Relaxed structures from a DFT study of these cases:
- (cyclopentadienyl)tris(dimethylamido)hafnium adsorbed on a full inhibitor layer of butylphosphonic acid (bound by BuPO3H2 → PC4H10O3* + ½ H2; 5.4 per nm²) on bare Cu(111)
- the reaction [C4H10O3P]* + HfCp(NMe2)3 → NMe2* + [C4H10O3P]Hf(C5H5)(NMe2)2* (HfCp(NMe2)3 = (cyclopentadienyl)tris(dimethylamido)hafnium) at a full inhibitor layer of butylphosphonic acid (bound by BuPO3H2 → PC4H10O3* + ½ H2; 5.4 per nm²) on bare Cu(111)
- the reaction HfCp(NMe2)3 → Hf(C5H5)(NMe2)2* + NMe2* (HfCp(NMe2)3 = (cyclopentadienyl)tris(dimethylamido)hafnium) at a full inhibitor layer of butylphosphonic acid (bound by BuPO3H2 → PC4H10O3* + ½ H2; 5.4 per nm²) on bare Cu(111)
- the reaction HfCp(NMe2)3 → C11H22HfN3* + H* (by C-H scission; HfCp(NMe2)3 = (cyclopentadienyl)tris(dimethylamido)hafnium) at a full inhibitor layer of butylphosphonic acid (bound by BuPO3H2 → PC4H10O3* + ½ H2; 5.4 per nm²) on bare Cu(111)
- (cyclopentadienyl)tris(dimethylamido)hafnium adsorbed on a full inhibitor layer of butylphosphonic acid (bound by BuPO3H2 → PC4H10O3* + ½ H2; 5.4 per nm²), less one molecule per cell, on bare Cu(111)
- the reaction [C4H9O3P]H* + HfCp(NMe2)3 → [C4H9O3P]Hf(C5H5)(NMe2)2* + HNMe2 (HfCp(NMe2)3 = (cyclopentadienyl)tris(dimethylamido)hafnium) at a full inhibitor layer of butylphosphonic acid (bound by BuPO3H2 → PC4H10O3* + ½ H2; 5.4 per nm²), less one molecule per cell, on bare Cu(111)
- the reaction HfCp(NMe2)3 → C11H22HfN3* + H* (by C-H scission; HfCp(NMe2)3 = (cyclopentadienyl)tris(dimethylamido)hafnium) at a full inhibitor layer of butylphosphonic acid (bound by BuPO3H2 → PC4H10O3* + ½ H2; 5.4 per nm²), less one molecule per cell, on bare Cu(111)

They can include metastable forms and reference structures, such as a clean host or a free molecule. Learned potentials proposed many of the starting structures, and made any amorphous part.

A slab (C43Cu108H103HfN3O24P8), relaxed in r2SCAN+rVV10 with the first 54 atoms held:
290
Lattice="13.0813 0 0 -6.5407 11.3288 0 0 0 35" pbc="T T F"
Cu 2.907 0 6
Cu 7.267 0 6
Cu 11.628 0 6
Cu 0.727 1.259 6
Cu 5.087 1.259 6
Cu 9.448 1.259 6
Cu -1.454 2.518 6
Cu 2.907 2.518 6
Cu 7.267 2.518 6
Cu 0.727 3.776 6
Cu 5.087 3.776 6
Cu 9.448 3.776 6
Cu -1.454 5.035 6
Cu 2.907 5.035 6
Cu 7.267 5.035 6
Cu -3.634 6.294 6
Cu 0.727 6.294 6
Cu 5.087 6.294 6
Cu -1.454 7.553 6
Cu 2.907 7.553 6
Cu 7.267 7.553 6
Cu -3.634 8.811 6
Cu 0.727 8.811 6
Cu 5.087 8.811 6
Cu -5.814 10.07 6
Cu -1.453 10.07 6
Cu 2.907 10.07 6
Cu 1.454 0 8.055
Cu 5.814 0 8.055
Cu 10.174 0 8.055
Cu -0.727 1.259 8.055
Cu 3.634 1.259 8.055
Cu 7.994 1.259 8.055
Cu 1.454 2.518 8.055
Cu 5.814 2.518 8.055
Cu 10.174 2.518 8.055
Cu -0.727 3.776 8.055
Cu 3.634 3.776 8.055
Cu 7.994 3.776 8.055
Cu -2.907 5.035 8.055
Cu 1.454 5.035 8.055
Cu 5.814 5.035 8.055
Cu -0.727 6.294 8.055
Cu 3.634 6.294 8.055
Cu 7.994 6.294 8.055
Cu -2.907 7.553 8.055
Cu 1.454 7.553 8.055
Cu 5.814 7.553 8.055
Cu -5.087 8.811 8.055
Cu -0.727 8.811 8.055
Cu 3.634 8.811 8.055
Cu -2.907 10.07 8.055
Cu 1.454 10.07 8.055
Cu 5.814 10.07 8.055
Cu 4.339 0.014 10.103
Cu 2.172 1.232 10.133
Cu 10.904 1.237 10.059
Cu 6.537 1.264 10.086
Cu 0.021 2.512 10.105
Cu 4.366 2.509 10.101
Cu 8.681 2.504 10.099
Cu 6.517 3.74 10.097
Cu 2.179 3.76 10.089
Cu 10.874 3.763 10.113
Cu -0.017 5.011 10.125
Cu 4.353 5.025 10.14
Cu 8.697 5.005 10.108
Cu -2.195 6.246 10.115
Cu 2.175 6.297 10.102
Cu 6.521 6.277 10.118
Cu 8.731 7.529 10.133
Cu -0.001 7.566 10.092
Cu -2.2 8.784 10.069
Cu 2.162 8.782 10.115
Cu 6.522 8.779 10.097
Cu -4.34 10.045 10.121
Cu 0.01 10.074 10.1
Cu 4.376 10.05 10.109
Cu 2.153 11.32 10.072
Cu 6.54 11.312 10.084
Cu 4.336 7.548 10.174
Cu 9.498 1.202 12.029
Cu 11.639 2.494 12.045
Cu -1.48 10.043 12.013
Cu 2.888 10.085 12.05
Cu 7.305 0.038 12.131
Cu 0.728 1.237 12.15
Cu 5.123 1.201 12.11
Cu 2.93 2.443 12.103
Cu 9.431 3.664 12.121
Cu 7.253 4.985 12.075
Cu 2.85 5.082 12.088
Cu 0.667 6.322 12.081
Cu -1.467 7.498 12.061
Cu 7.281 7.545 12.106
Cu -5.791 10.04 12.053
Cu 5.094 11.309 12.126
Cu 0.737 3.733 12.167
Cu 5.034 3.761 12.158
Cu -1.443 4.968 12.229
Cu 9.432 6.2 12.161
Cu 5.046 6.295 12.189
Cu 2.833 7.595 12.238
Cu -3.599 8.755 12.196
Cu 0.642 8.854 12.199
Cu 5.075 8.852 12.193
Cu -3.64 11.295 12.225
O 6.583 1.296 13.593
O 6.555 3.865 13.573
O 1.745 4.503 13.838
O 12.401 0.746 13.875
O 3.721 2.912 13.925
O 8.676 2.681 14.089
P 7.095 2.595 14.215
O 9.156 5.819 14.198
O 5.175 6.346 14.237
O 2.553 7.77 14.195
O -3.046 8.82 14.198
O 5.304 8.927 14.195
O 0.493 9.259 14.22
O -3.653 11.292 14.228
O -1.704 4.56 14.272
O 7.373 7.611 14.348
H 9.234 1.855 14.455
H 7.983 6.816 14.471
P 2.77 3.788 14.737
P 5.825 7.626 14.75
O 10.033 0.76 14.831
H -2.327 7.683 14.833
H -0.779 9.991 14.898
H -1.434 3.229 15.023
P -2.643 5.535 14.983
H 4.17 5.454 15.025
P 1.648 8.647 15.031
P -3.012 10.147 14.974
P 11.523 0.996 15.1
O -1.873 6.868 15.258
H 2.785 10.558 15.276
O -1.525 10.442 15.401
H 1.499 1.956 15.461
O 3.579 4.841 15.572
O -1.317 2.444 15.653
O 2.444 9.786 15.791
H 0.491 6.835 15.921
C 6.687 2.604 15.953
H 5.596 2.701 15.987
C 1.924 2.82 15.982
H 6.763 0.475 16.138
H 5.212 10.267 16.146
H 1.083 3.42 16.343
H -4.913 9.871 16.341
H 7.106 3.516 16.39
H 9.625 3.838 16.405
C 0.999 7.682 16.392
C 5.5 11.276 16.45
C 5.779 7.64 16.544
H -6.488 11.311 16.471
C 9.991 4.854 16.585
C -3.844 9.956 16.556
C 7.139 1.342 16.683
H 8.232 1.265 16.676
H 3.519 1.614 16.786
H 7.114 5.96 16.783
H 2.924 6.815 16.775
H 4.769 7.945 16.836
H 5.421 5.547 16.919
H 0.23 8.268 16.906
H 6.458 8.434 16.873
H 9.144 5.441 16.956
H -3.737 7.848 16.981
C 2.824 2.385 17.139
H -3.695 10.899 17.09
H -1.082 4.358 17.206
C 6.157 6.31 17.189
C 2.08 7.198 17.354
H -2.265 8.714 17.356
C -3.357 8.784 17.405
H 3.442 3.228 17.464
C -1.968 4.85 17.619
H 1.2 5.268 17.634
H 10.366 0.347 17.759
C 11.461 0.312 17.814
H -1.678 5.882 17.844
H 1.423 1.013 18.046
H 2.445 8.038 17.957
C 6.624 1.293 18.117
H 11.797 1.316 18.094
H 5.592 1.661 18.138
H -0.52 10.544 18.107
C 2.028 1.879 18.338
C 1.59 6.078 18.26
H 3.526 5.178 18.542
H 1.312 2.656 18.631
H 4.942 9.657 18.648
H 7.205 1.975 18.747
H 10.44 3.093 18.654
C 6.256 6.408 18.706
H 1.137 10.797 18.66
C 0.125 11.212 18.687
C -2.385 4.131 18.896
H 0.739 6.434 18.853
C -3.785 8.894 18.864
H -4.876 8.989 18.917
H 6.436 10.548 18.874
C 5.343 10.648 18.893
H 7.467 4.628 18.964
H 7.04 7.124 18.974
H 5.741 4.345 19.139
H 5.32 6.821 19.099
C 2.696 5.54 19.154
H 3.639 0.747 19.261
H 9.779 4.583 19.29
H -3.702 6.766 19.265
H -3.379 9.819 19.289
C 6.54 5.06 19.352
C 2.913 1.522 19.525
H -0.377 3.72 19.594
H -2.232 7.637 19.702
C -3.325 7.701 19.688
H -0.211 11.189 19.729
H 2.355 4.709 19.778
H 3.091 6.317 19.815
H 3.483 2.394 19.862
C -1.304 4.169 19.963
H -1.076 5.2 20.249
C 4.896 11.066 20.286
H 2.327 1.156 20.372
H 6.641 5.139 20.436
H 3.802 11.129 20.36
H 11.828 0.724 20.546
H -3.671 7.758 20.722
H 8.341 2.993 20.775
H -1.604 3.63 20.864
H 1.029 6.399 20.925
H 6.73 2.331 21.097
H 5.259 10.369 21.051
O 1.124 9.237 21.161
H -1.53 9.852 21.2
C 7.694 2.556 21.56
H 1.05 3.931 21.604
H 3.664 8.934 21.559
Cu 1.404 11.041 21.596
H 5.019 0.848 21.849
C 1.072 6.631 21.99
O 3.287 8.139 21.964
H 10.267 2.113 22.063
N 8.264 1.389 22.179
P 1.714 8.285 22.173
H -2.983 9.635 22.205
C -1.883 9.619 22.212
H 7.527 3.363 22.299
H 2.87 5.5 22.343
H 0.039 6.679 22.353
H -1.572 8.594 22.439
C 1.186 4.195 22.658
C 1.856 5.561 22.75
C 9.528 1.713 22.785
H 3.625 0.628 22.917
C 4.722 0.571 22.87
H 2.981 3.014 22.906
H 0.179 4.255 23.086
N -1.361 10.567 23.192
H 9.98 0.833 23.25
H 1.497 2.139 23.286
C 1.99 3.11 23.356
H 5.141 1.311 23.547
H 9.418 2.488 23.568
O 1.464 8.708 23.632
H 1.957 5.851 23.801
H 2.128 3.34 24.416
H 7.258 1.427 24.475
H -3.11 8.689 24.54
Hf -0.102 9.715 24.516
H -2.88 6.93 24.558
N -1.173 8.073 25.047
C -2.605 7.872 25.056
H 2.643 11.098 25.245
C 7.164 0.693 25.263
H -0.652 6.04 25.304
C 1.643 11.127 25.648
C -0.48 7.023 25.768
H 0.601 7.193 25.766
H 5.033 0.84 25.91
C 5.995 0.356 25.99
H -3.002 7.822 26.081
C 1.112 10.238 26.616
H -0.808 6.953 26.816
C -0.244 10.587 26.833
H 1.644 9.429 27.095
H -0.926 10.094 27.51

A slab (C43Cu108H103HfN3O24P8), relaxed in r2SCAN+rVV10 with the first 54 atoms held:
290
Lattice="13.0813 0 0 -6.5407 11.3288 0 0 0 35" pbc="T T F"
Cu 2.907 0 6
Cu 7.267 0 6
Cu 11.628 0 6
Cu 0.727 1.259 6
Cu 5.087 1.259 6
Cu 9.448 1.259 6
Cu -1.454 2.518 6
Cu 2.907 2.518 6
Cu 7.267 2.518 6
Cu 0.727 3.776 6
Cu 5.087 3.776 6
Cu 9.448 3.776 6
Cu -1.454 5.035 6
Cu 2.907 5.035 6
Cu 7.267 5.035 6
Cu -3.634 6.294 6
Cu 0.727 6.294 6
Cu 5.087 6.294 6
Cu -1.454 7.553 6
Cu 2.907 7.553 6
Cu 7.267 7.553 6
Cu -3.634 8.811 6
Cu 0.727 8.811 6
Cu 5.087 8.811 6
Cu -5.814 10.07 6
Cu -1.453 10.07 6
Cu 2.907 10.07 6
Cu 1.454 0 8.056
Cu 5.814 0 8.056
Cu 10.174 0 8.056
Cu -0.727 1.259 8.056
Cu 3.634 1.259 8.056
Cu 7.994 1.259 8.056
Cu 1.454 2.518 8.056
Cu 5.814 2.518 8.056
Cu 10.174 2.518 8.056
Cu -0.727 3.776 8.056
Cu 3.634 3.776 8.056
Cu 7.994 3.776 8.056
Cu -2.907 5.035 8.056
Cu 1.454 5.035 8.056
Cu 5.814 5.035 8.056
Cu -0.727 6.294 8.056
Cu 3.634 6.294 8.056
Cu 7.994 6.294 8.056
Cu -2.907 7.553 8.056
Cu 1.454 7.553 8.056
Cu 5.814 7.553 8.056
Cu -5.087 8.811 8.056
Cu -0.727 8.811 8.056
Cu 3.634 8.811 8.056
Cu -2.907 10.07 8.056
Cu 1.454 10.07 8.056
Cu 5.814 10.07 8.056
Cu 4.337 0.01 10.099
Cu 8.698 0.001 10.086
Cu 2.186 1.238 10.104
Cu 10.876 1.245 10.092
Cu 6.54 1.263 10.084
Cu 0.002 2.523 10.106
Cu 4.373 2.513 10.104
Cu 8.683 2.51 10.085
Cu 6.518 3.742 10.109
Cu 2.176 3.756 10.092
Cu 10.884 3.753 10.13
Cu -0.008 5.01 10.132
Cu 8.702 5.009 10.112
Cu -2.194 6.242 10.109
Cu 2.178 6.283 10.098
Cu 6.528 6.274 10.118
Cu 8.732 7.531 10.127
Cu 0.003 7.555 10.089
Cu -2.202 8.78 10.062
Cu 2.165 8.783 10.107
Cu 6.519 8.782 10.095
Cu -4.348 10.048 10.12
Cu 4.367 10.048 10.112
Cu 0.008 10.068 10.086
Cu 6.519 11.317 10.075
Cu 4.361 5.018 10.15
Cu 4.342 7.544 10.167
Cu -1.463 7.497 12.049
Cu -1.493 10.031 12.003
Cu 0.746 1.226 12.065
Cu 5.101 1.193 12.099
Cu 9.413 1.234 12.088
Cu 2.932 2.442 12.1
Cu -1.421 2.486 12.101
Cu 9.436 3.703 12.113
Cu 7.254 4.998 12.091
Cu 2.859 5.06 12.097
Cu 0.684 6.309 12.093
Cu 7.277 7.564 12.093
Cu 2.881 10.085 12.058
Cu 7.258 10.064 12.054
Cu 0.722 11.32 12.119
Cu 5.066 11.299 12.129
Cu 0.764 3.732 12.194
Cu 5.052 3.761 12.199
Cu -1.433 4.974 12.21
Cu 9.435 6.216 12.167
Cu 5.062 6.302 12.188
Cu 2.853 7.571 12.193
Cu -3.608 8.768 12.182
Cu 0.644 8.843 12.166
Cu 5.066 8.851 12.213
Cu -3.658 11.299 12.226
O 6.518 1.248 13.55
O 6.65 3.806 13.566
O 8.763 2.415 13.726
O 11.835 1.153 13.828
O 3.838 2.953 13.886
O 1.724 4.34 13.956
P 7.239 2.493 14.087
O 2.359 7.45 14.119
O 5.287 6.344 14.237
O -3.018 8.872 14.183
O 0.536 9.258 14.199
O -1.63 4.659 14.256
O 9.25 5.94 14.271
O 7.418 7.719 14.318
O -3.718 11.314 14.253
O 5.25 8.904 14.371
H 8.087 6.97 14.462
P 2.883 3.761 14.773
P 5.906 7.608 14.808
H -2.193 7.811 14.757
H -0.752 10.063 14.845
H 9.623 2.002 14.895
P 1.73 8.596 14.888
H 3.745 9.394 14.869
H 4.254 5.485 14.97
P -2.504 5.68 14.983
P -2.992 10.196 14.959
H -0.886 3.604 15.055
O -1.688 7.004 15.149
O 2.841 9.706 15.154
P 11.702 1.52 15.29
O -1.497 10.55 15.301
O 3.657 4.895 15.531
O -0.571 2.809 15.616
O 10.213 1.744 15.69
H 1.837 1.879 15.735
H 8.079 0.547 15.944
C 7.119 2.496 15.879
H 0.297 0.103 16.092
H 6.131 2.898 16.124
H 5.25 10.681 16.144
C 2.326 2.763 16.15
H 7.851 3.232 16.23
H 0.474 7.199 16.252
C 12.335 0.271 16.382
H -4.776 9.684 16.41
H 6.422 0.558 16.485
C 7.353 1.124 16.524
H 9.906 4.037 16.526
H 7.295 5.739 16.455
C 1.199 7.986 16.485
C -2.824 5.068 16.64
H 3.055 6.922 16.648
C 6.014 7.486 16.597
C -3.734 9.97 16.584
H 4.062 1.585 16.657
H 1.559 3.345 16.669
H 5.653 5.392 16.929
H 6.716 8.264 16.919
H 5.042 7.743 17.026
H 0.655 8.779 17.008
H -3.749 10.962 17.047
C 3.447 2.372 17.111
H -0.732 4.723 17.078
H 9.427 5.647 17.058
C 6.469 6.106 17.077
H -3.147 7.959 17.1
H 4.111 3.226 17.28
C 2.36 7.441 17.314
C -3.024 8.972 17.497
H -1.946 9.17 17.48
C -1.622 5.108 17.584
H 2.9 8.272 17.781
C 12.216 0.629 17.864
H 1.405 5.616 17.886
H -1.399 6.145 17.856
H 2.331 10.639 17.899
C 7.853 1.215 17.96
H 8.762 1.828 17.987
H 11.17 0.843 18.111
H -0.3 1.546 18.064
H 2.168 1.114 18.319
C 1.916 6.45 18.379
H -5.885 10.559 18.432
C 2.905 1.914 18.46
H 10.957 3.246 18.508
H 7.914 4.2 18.525
H 3.835 5.472 18.527
C 6.894 6.118 18.541
C 1.614 11.167 18.535
H 7.113 1.731 18.584
H 7.801 6.725 18.647
H 5.562 9.949 18.622
H 0.709 10.554 18.592
C -1.886 4.267 18.826
C 6.19 10.838 18.76
H 2.353 2.744 18.918
C -3.518 9.017 18.94
H 4.578 0.626 18.95
H 6.23 4.116 19.026
H 1.174 6.926 19.032
H -4.589 8.789 18.973
C 7.139 4.721 19.092
H 6.122 6.623 19.134
C 3.091 5.922 19.19
H 0.185 3.851 19.306
H 10.299 4.636 19.339
H -3.417 10.039 19.324
C 4.007 1.447 19.395
H -2.867 7.02 19.486
H 2.037 11.221 19.545
H 4.714 2.256 19.602
H 3.576 6.733 19.742
C -0.713 4.244 19.792
C -2.758 8.049 19.838
H -1.688 8.284 19.842
H 2.787 5.155 19.909
H 7.455 4.744 20.137
H -0.482 5.254 20.141
C 6.216 11.235 20.227
H 0.297 0.794 20.378
H 3.61 1.102 20.351
H 10.127 2.202 20.447
H 11.748 0.132 20.591
H -0.924 3.62 20.664
H 8.418 1.913 20.806
H -3.115 8.087 20.87
H 6.617 10.434 20.854
H -0.584 11.172 20.985
H 1.294 6.384 21.107
C 9.389 2.118 21.268
O 2.307 8.954 21.564
H 9.33 3.121 21.732
H -0.084 7.252 21.744
H -2.827 10.312 21.696
H 1.465 4.038 21.791
Cu 2.854 10.707 21.854
C 6.054 0.228 22.009
H 5.661 1.256 22.019
C 0.841 6.741 22.034
H 7.129 0.279 22.231
N 9.722 1.116 22.252
H 11.811 1.605 22.325
H 3.904 7.296 22.729
P 1.891 8.035 22.682
C -2.608 10.685 22.706
H 3.499 0.366 22.776
C 1.557 4.419 22.814
H -0.441 5.196 22.821
H 2.58 4.793 22.918
C 10.916 1.496 22.968
C 0.573 5.571 22.994
N -1.184 10.707 22.96
O 3.17 7.348 23.351
H -3.123 10.05 23.427
H 10.778 2.474 23.467
H 2.003 2.46 23.642
H 11.161 0.762 23.741
H 0.298 2.9 23.713
H -1.508 7.976 23.669
C 1.314 3.29 23.806
O 1.165 8.67 23.866
H 0.596 5.918 24.033
H 8.535 0.93 24.161
H -3.036 7.874 24.542
Hf -0.148 10.073 24.58
C -1.945 7.874 24.67
H 6.078 1.833 24.782
H 1.446 3.637 24.833
C 7.934 0.623 25.017
H -1.649 6.892 25.061
C 6.632 1.085 25.33
N -1.514 8.955 25.549
H 2.66 10.398 25.987
C 1.74 10.963 25.974
C 6.172 0.372 26.463
H -3.218 8.867 26.782
H 5.208 0.492 26.935
C -2.122 8.828 26.851
C 0.658 10.809 26.867
H -1.862 7.869 27.32
H -1.796 9.628 27.513
H 0.608 10.116 27.693

A slab (C32Cu108H80O24P8), relaxed in r2SCAN+rVV10 with the first 54 atoms held:
252
Lattice="13.0813 0 0 -6.5407 11.3288 0 0 0 27.5" pbc="T T F"
Cu 2.907 0 6
Cu 7.267 0 6
Cu 11.628 0 6
Cu 0.727 1.259 6
Cu 5.087 1.259 6
Cu 9.448 1.259 6
Cu -1.454 2.518 6
Cu 2.907 2.518 6
Cu 7.267 2.518 6
Cu 0.727 3.776 6
Cu 5.087 3.776 6
Cu 9.448 3.776 6
Cu -1.454 5.035 6
Cu 2.907 5.035 6
Cu 7.267 5.035 6
Cu -3.634 6.294 6
Cu 0.727 6.294 6
Cu 5.087 6.294 6
Cu -1.454 7.553 6
Cu 2.907 7.553 6
Cu 7.267 7.553 6
Cu -3.634 8.811 6
Cu 0.727 8.811 6
Cu 5.087 8.811 6
Cu -5.814 10.07 6
Cu -1.453 10.07 6
Cu 2.907 10.07 6
Cu 1.454 0 8.055
Cu 5.814 0 8.055
Cu 10.174 0 8.055
Cu -0.727 1.259 8.055
Cu 3.634 1.259 8.055
Cu 7.994 1.259 8.055
Cu 1.454 2.518 8.055
Cu 5.814 2.518 8.055
Cu 10.174 2.518 8.055
Cu -0.727 3.776 8.055
Cu 3.634 3.776 8.055
Cu 7.994 3.776 8.055
Cu -2.907 5.035 8.055
Cu 1.454 5.035 8.055
Cu 5.814 5.035 8.055
Cu -0.727 6.294 8.055
Cu 3.634 6.294 8.055
Cu 7.994 6.294 8.055
Cu -2.907 7.553 8.055
Cu 1.454 7.553 8.055
Cu 5.814 7.553 8.055
Cu -5.087 8.811 8.055
Cu -0.727 8.811 8.055
Cu 3.634 8.811 8.055
Cu -2.907 10.07 8.055
Cu 1.454 10.07 8.055
Cu 5.814 10.07 8.055
Cu 4.337 0.009 10.098
Cu 8.698 0 10.085
Cu 2.182 1.235 10.105
Cu 10.878 1.246 10.089
Cu 6.541 1.263 10.085
Cu 0.006 2.522 10.105
Cu 4.373 2.511 10.1
Cu 8.683 2.512 10.082
Cu 6.519 3.742 10.106
Cu 2.176 3.756 10.092
Cu 10.886 3.756 10.129
Cu -0.008 5.01 10.138
Cu 8.703 5.011 10.111
Cu -2.194 6.242 10.112
Cu 2.178 6.283 10.102
Cu 6.526 6.276 10.117
Cu 8.731 7.529 10.129
Cu 0.003 7.555 10.092
Cu -2.201 8.779 10.062
Cu 2.165 8.783 10.11
Cu 6.518 8.781 10.096
Cu -4.348 10.047 10.119
Cu 4.367 10.048 10.113
Cu 0.008 10.067 10.089
Cu 6.52 11.317 10.077
Cu 4.36 5.019 10.15
Cu 4.34 7.544 10.169
Cu -1.492 10.029 12.005
Cu 0.745 1.225 12.075
Cu 5.103 1.19 12.099
Cu 9.418 1.235 12.081
Cu 2.931 2.439 12.09
Cu -1.421 2.49 12.091
Cu 9.44 3.706 12.109
Cu 7.254 5.004 12.086
Cu 2.859 5.058 12.103
Cu 0.684 6.309 12.1
Cu -1.463 7.497 12.051
Cu 7.276 7.562 12.096
Cu 2.88 10.086 12.062
Cu 7.259 10.06 12.052
Cu 0.724 11.319 12.12
Cu 5.06 11.302 12.128
Cu 0.766 3.736 12.198
Cu 5.05 3.759 12.189
Cu -1.432 4.976 12.223
Cu 9.435 6.215 12.176
Cu 5.059 6.302 12.19
Cu 2.851 7.572 12.197
Cu -3.61 8.764 12.18
Cu 0.643 8.844 12.177
Cu 5.066 8.853 12.215
Cu -3.656 11.294 12.22
O 6.524 1.247 13.55
O 6.642 3.806 13.547
O 8.764 2.427 13.708
O 11.973 1.142 13.824
O 3.85 2.899 13.871
O 1.746 4.299 13.969
P 7.239 2.499 14.074
O 2.342 7.439 14.115
O 5.274 6.35 14.239
O -2.994 8.866 14.168
O 0.53 9.254 14.213
O -3.683 11.312 14.239
O -1.637 4.659 14.277
O 9.232 5.918 14.284
O 7.41 7.712 14.339
O 5.248 8.912 14.355
H 8.067 6.953 14.479
H 9.66 2.003 14.828
P 2.909 3.709 14.772
P 5.89 7.615 14.813
H -2.21 7.791 14.783
P 1.72 8.58 14.901
H 3.737 9.381 14.874
H -0.751 10.053 14.886
H 4.28 5.441 14.965
P -2.531 5.66 15.013
P -2.987 10.183 14.959
H -0.872 3.63 15.067
O -1.732 6.989 15.213
O 2.836 9.684 15.173
P 11.762 1.532 15.271
O -1.502 10.521 15.357
O 3.704 4.831 15.524
O 10.257 1.726 15.614
O -0.544 2.833 15.623
H 1.843 1.844 15.749
H 8.115 0.586 15.913
C 7.124 2.521 15.861
H 6.124 2.892 16.104
H 0.325 0.121 16.178
C 2.369 2.708 16.159
H 7.831 3.286 16.2
H 5.266 10.716 16.191
H 0.418 7.215 16.253
H -4.826 9.666 16.328
C 12.355 0.307 16.416
H 6.489 0.581 16.541
C 7.412 1.165 16.518
H 9.905 3.983 16.541
H 7.226 5.757 16.508
C 1.189 7.955 16.492
C -3.793 9.949 16.55
H 4.091 1.477 16.576
H 2.991 6.795 16.586
C 5.961 7.518 16.604
H 1.639 3.307 16.712
C -2.864 5.025 16.663
H 6.665 8.295 16.927
H 5.574 5.436 16.965
H 4.983 7.788 17.01
H 0.698 8.763 17.045
H -3.823 10.939 17.013
C 3.517 2.269 17.068
H 9.356 5.575 17.06
C 6.395 6.142 17.113
H -3.272 7.931 17.114
H 4.211 3.102 17.22
H -0.792 4.686 17.178
C 2.339 7.33 17.281
C -3.128 8.948 17.494
H -2.046 9.116 17.499
C -1.689 5.11 17.638
H 2.92 8.114 17.774
H 2.6 10.8 17.845
C 12.17 0.731 17.873
C 7.986 1.305 17.92
H 8.854 1.975 17.881
H 1.234 5.582 17.853
H -1.462 6.16 17.851
H 11.125 1.017 18.038
H -0.303 1.62 18.073
H 2.259 1.036 18.326
H 3.608 5.05 18.31
C 1.869 6.335 18.332
C 3.034 1.805 18.439
C 1.866 11.29 18.491
H 7.254 1.785 18.58
H 7.77 4.232 18.601
C 6.798 6.171 18.582
H 1.011 10.612 18.573
H 10.855 3.32 18.687
H 7.72 6.754 18.691
H 5.346 10.082 18.684
H -6.057 10.616 18.65
H 4.684 0.446 18.802
C 5.999 10.946 18.842
H 2.543 2.646 18.943
C -1.983 4.36 18.933
H -4.734 8.835 18.927
C -3.657 9.04 18.921
C 3.039 5.65 19.025
H 6.076 4.195 19.08
H 1.239 6.848 19.067
C 7 4.776 19.153
H 6.033 6.706 19.156
C 4.176 1.279 19.298
H -3.538 10.068 19.281
H 10.198 4.775 19.4
H 3.721 6.401 19.436
H 8.845 0.051 19.489
H 4.922 2.059 19.466
H 0.075 3.953 19.481
H -3.075 7.045 19.542
H 2.708 4.98 19.826
C -0.823 4.401 19.917
C -2.948 8.081 19.867
H -1.874 8.287 19.895
O 3.335 8.805 20.127
H 7.296 4.805 20.203
H -0.573 5.43 20.189
C 12.433 0.073 20.292
H 3.831 0.933 20.275
H 11.413 0.532 20.483
H 0.033 0.887 20.543
H 0.452 8.163 20.612
H -1.057 3.861 20.838
H 0.752 9.885 20.752
H -3.331 8.159 20.886
H 6.179 10.577 21.004
H 3.006 6.562 21.316
C 0.842 8.934 21.285
P 2.62 8.666 21.441
Cu 4.452 10.464 21.44
O 2.788 7.177 22.027
H -0.968 9.369 22.34
O 3.16 9.628 22.507
H -0.52 6.901 22.564
C 0.028 8.98 22.581
C -0.133 7.635 23.282
H 0.485 9.701 23.266
H 0.844 7.264 23.597
H -2.065 8.051 24.18
C -1.066 7.726 24.48
H -1.166 6.763 24.984
H -0.692 8.446 25.212
